Relaxed structures: Fm-3m ZrO2(110) on Fm-3m KI(100)

4 cells of ZrO2(110) on 3 of KI(100), with [1-10] along [001]; the film is strained by +3.5% and −2.4% in the plane and +0.7% along its normal. The learned potential PET-MAD placed the film on the substrate, for up to three pairs of terminations. DFT then relaxed up to 6 Å on each side of the interface, with the rest of the substrate held and the rest of the film rigid, and the same atoms of each slab alone.

The interface (18 I, 18 K, 88 O and 44 Zr atoms), relaxed in r2SCAN+rVV10:
168
Lattice="4.9589 4.9589 0 -9.9177 4.9589 0 0 0 53.76" pbc="T T F"
I 0.001 0.001 7.416
I -4.957 4.96 7.416
I 0.001 4.96 7.416
K -2.477 2.482 7.451
K 2.482 2.482 7.451
K -2.477 7.441 7.451
I -2.483 2.48 10.939
I 2.476 2.48 10.939
K -9.906 4.968 10.922
K -4.947 4.968 10.922
K 0.012 4.968 10.922
I -2.483 7.439 10.939
I 0 0 14.436
K -2.479 2.479 14.436
K 2.479 2.479 14.436
I -4.959 4.959 14.436
I 0 4.959 14.436
K -2.479 7.438 14.436
K 0 0 17.942
I -2.479 2.479 17.942
I 2.479 2.479 17.942
K -4.959 4.959 17.942
K 0 4.959 17.942
I -2.479 7.438 17.942
K 2.437 2.539 21.398
I -5.002 5.019 21.44
K -2.413 7.389 21.425
I -4.905 9.88 21.414
K -2.48 2.494 21.484
I 0.012 4.961 21.485
K -4.843 9.832 24.805
I -2.482 2.508 24.891
I 2.401 2.591 24.913
K -5.056 5.09 24.871
I -2.343 7.337 24.954
K 0.039 4.939 25.555
O -2.124 4.696 27.802
O -8.401 5.852 27.81
O 0.303 7.124 27.803
O -5.81 8.442 27.808
O -0.166 2.751 27.869
O -6.343 4.012 27.881
O 2.249 5.166 27.87
O -3.971 6.384 27.882
Zr 1.995 3.006 28.106
Zr -1.765 6.764 28.118
Zr -0.502 0.543 28.232
Zr -4.198 4.239 28.211
Zr -1.14 3.701 29.424
Zr -7.358 4.92 29.427
Zr 1.298 6.14 29.424
Zr -4.879 7.399 29.427
O -6.94 6.982 29.606
O -3.217 3.258 29.672
O 1.086 3.913 29.744
O -0.762 5.761 29.666
O -2.653 7.653 29.719
O -4.478 9.478 29.737
O -1.422 1.463 29.762
O -5.12 5.161 29.784
O -0.819 3.349 31.555
O -7.026 4.578 31.555
O 1.65 5.819 31.555
O -4.537 7.067 31.555
O 1.029 1.5 31.679
O -5.174 2.734 31.678
O 3.5 3.971 31.679
O -2.693 5.215 31.679
Zr -2.189 7.189 31.749
Zr -0.946 0.986 31.759
Zr 1.522 3.478 31.756
Zr -4.671 4.712 31.768
O 0.009 0.031 33.442
O -1.837 1.879 33.442
O 2.489 2.51 33.442
O -3.71 3.75 33.442
Zr -1.534 4.054 33.442
O 0.642 4.358 33.442
Zr -7.732 5.293 33.442
O -5.556 5.598 33.442
O -1.23 6.23 33.442
Zr 0.946 6.533 33.442
Zr -5.253 7.773 33.442
O -3.077 8.077 33.442
Zr -0.914 0.954 35.251
O -4.936 2.498 35.252
O -0.61 3.13 35.252
Zr 1.565 3.434 35.251
O -6.809 4.37 35.252
Zr -4.633 4.673 35.251
O -2.457 4.978 35.252
O 1.869 5.61 35.252
O -8.656 6.217 35.252
O -4.33 6.849 35.252
Zr -2.154 7.153 35.251
O -6.176 8.697 35.252
O 0.009 0.031 37.061
O -1.837 1.879 37.061
O 2.489 2.51 37.061
O -3.71 3.75 37.061
Zr -1.534 4.054 37.06
O 0.642 4.358 37.061
Zr -7.732 5.293 37.06
O -5.556 5.598 37.061
O -1.23 6.23 37.061
Zr 0.946 6.533 37.06
Zr -5.253 7.773 37.06
O -3.077 8.077 37.061
Zr -0.914 0.954 38.87
O -4.936 2.498 38.87
O -0.61 3.13 38.87
Zr 1.565 3.434 38.87
O -6.809 4.37 38.87
Zr -4.633 4.673 38.87
O -2.457 4.978 38.87
O 1.869 5.61 38.87
O -8.656 6.217 38.87
O -4.33 6.849 38.87
Zr -2.154 7.153 38.87
O -6.176 8.697 38.87
O 0.009 0.031 40.68
O -1.837 1.879 40.68
O 2.489 2.51 40.68
O -3.71 3.75 40.68
Zr -1.534 4.054 40.679
O 0.642 4.358 40.68
Zr -7.732 5.293 40.679
O -5.556 5.598 40.68
O -1.23 6.23 40.68
Zr 0.946 6.533 40.679
Zr -5.253 7.773 40.679
O -3.077 8.077 40.68
Zr -0.883 0.923 42.349
Zr 1.596 3.403 42.349
Zr -4.602 4.643 42.349
Zr -2.123 7.122 42.349
O -0.384 2.905 42.432
O -6.583 4.145 42.432
O 2.095 5.385 42.432
O -4.104 6.624 42.432
O -2.259 4.781 42.576
O -8.458 6.021 42.576
O 0.22 7.261 42.576
O -5.978 8.5 42.576
O -0.478 0.521 44.369
O 2.001 3.001 44.369
O -4.197 4.24 44.369
O -1.718 6.72 44.369
O -2.377 2.421 44.483
O 0.103 4.9 44.483
O -6.096 6.14 44.483
O -3.616 8.619 44.483
Zr -1.956 4.477 44.729
Zr -8.154 5.717 44.729
Zr 0.524 6.957 44.729
Zr -5.675 8.196 44.729
Zr -1.376 1.417 45.954
Zr 1.104 3.897 45.954
Zr -5.095 5.137 45.954
Zr -2.615 7.616 45.954
O 0.8 1.721 46.264
O -5.398 2.961 46.264
O -0.951 3.472 46.341
O 3.28 4.2 46.264
O -7.149 4.712 46.341
O -2.919 5.44 46.264
O 1.529 5.952 46.341
O -4.67 7.192 46.341

The strained slab of Fm-3m ZrO2(110) alone (88 O and 44 Zr atoms), relaxed in r2SCAN+rVV10:
132
Lattice="4.9589 4.9589 0 -9.9177 4.9589 0 0 0 32" pbc="T T F"
O -0.973 3.495 6.733
O -7.172 4.734 6.734
O 1.505 5.975 6.733
O -4.693 7.215 6.733
O 0.785 1.737 6.814
O -5.414 2.976 6.813
O 3.265 4.215 6.813
O -2.934 5.455 6.813
Zr -1.389 1.43 7.112
Zr 1.091 3.91 7.112
Zr -5.108 5.15 7.112
Zr -2.629 7.629 7.112
Zr -1.963 4.485 8.341
Zr -8.162 5.725 8.341
Zr 0.516 6.964 8.341
Zr -5.683 8.204 8.341
O -2.372 2.414 8.599
O 0.107 4.894 8.599
O -6.091 6.133 8.599
O -3.612 8.613 8.599
O -0.474 0.516 8.687
O 2.005 2.995 8.687
O -4.193 4.235 8.687
O -1.714 6.715 8.687
O -2.276 4.797 10.49
O -8.475 6.037 10.49
O 0.203 7.277 10.491
O -5.995 8.517 10.491
O -0.403 2.924 10.626
O -6.601 4.164 10.626
O 2.077 5.403 10.626
O -4.122 6.643 10.626
Zr -0.9 0.942 10.703
Zr 1.579 3.421 10.703
Zr -4.619 4.661 10.703
Zr -2.14 7.141 10.703
O -0.01 0.051 12.382
O -1.856 1.899 12.382
O 2.47 2.53 12.382
O -3.729 3.77 12.382
Zr -1.553 4.074 12.381
O 0.623 4.378 12.382
Zr -7.752 5.313 12.381
O -5.575 5.618 12.382
O -1.249 6.25 12.382
Zr 0.926 6.553 12.381
Zr -5.272 7.793 12.381
O -3.096 8.097 12.382
Zr -0.933 0.974 14.19
O 1.243 1.279 14.191
O -4.955 2.518 14.191
O -0.629 3.15 14.191
Zr 1.546 3.454 14.19
O 3.722 3.758 14.191
O -6.828 4.39 14.191
Zr -4.652 4.694 14.19
O -2.476 4.998 14.191
O 1.85 5.63 14.191
O -4.349 6.87 14.191
Zr -2.173 7.173 14.19
O -0.01 0.051 16
O -1.856 1.899 16
O 2.47 2.53 16
O -3.729 3.77 16
Zr -1.553 4.074 16
O 0.623 4.378 16
Zr -7.752 5.313 16
O -5.575 5.618 16
O -1.249 6.25 16
Zr 0.926 6.553 16
Zr -5.272 7.793 16
O -3.096 8.097 16
Zr -0.933 0.974 17.809
O 1.243 1.279 17.81
O -4.955 2.518 17.81
O -0.629 3.15 17.81
Zr 1.546 3.454 17.809
O 3.722 3.758 17.81
O -6.828 4.39 17.81
Zr -4.652 4.694 17.809
O -2.476 4.998 17.81
O 1.85 5.63 17.81
O -4.349 6.87 17.81
Zr -2.173 7.173 17.809
O -0.01 0.051 19.619
O -1.856 1.899 19.619
O 2.47 2.53 19.619
O -3.729 3.77 19.619
Zr -1.553 4.074 19.618
O 0.623 4.378 19.619
Zr -7.752 5.313 19.618
O -5.575 5.618 19.619
O -1.249 6.25 19.619
Zr 0.926 6.553 19.618
Zr -5.272 7.793 19.618
O -3.096 8.097 19.619
Zr -0.902 0.943 21.288
Zr 1.577 3.423 21.288
Zr -4.621 4.662 21.288
Zr -2.142 7.142 21.288
O -0.404 2.925 21.371
O -6.602 4.165 21.371
O 2.076 5.404 21.371
O -4.123 6.644 21.371
O -2.278 4.801 21.515
O -8.477 6.041 21.515
O 0.201 7.28 21.515
O -5.997 8.52 21.515
O -0.497 0.541 23.309
O 1.982 3.021 23.309
O -4.217 4.26 23.309
O -1.737 6.74 23.309
O -2.396 2.441 23.422
O 0.084 4.92 23.422
O -6.115 6.16 23.422
O -3.635 8.639 23.422
Zr -1.975 4.497 23.668
Zr -8.174 5.737 23.668
Zr 0.504 6.977 23.668
Zr -5.694 8.216 23.668
Zr -1.395 1.438 24.893
Zr 1.085 3.917 24.893
Zr -5.114 5.157 24.893
Zr -2.635 7.636 24.893
O 0.781 1.741 25.203
O -5.417 2.981 25.203
O 3.261 4.22 25.203
O -2.938 5.46 25.203
O -0.97 3.492 25.281
O -7.168 4.732 25.281
O 1.51 5.972 25.281
O -4.689 7.212 25.281
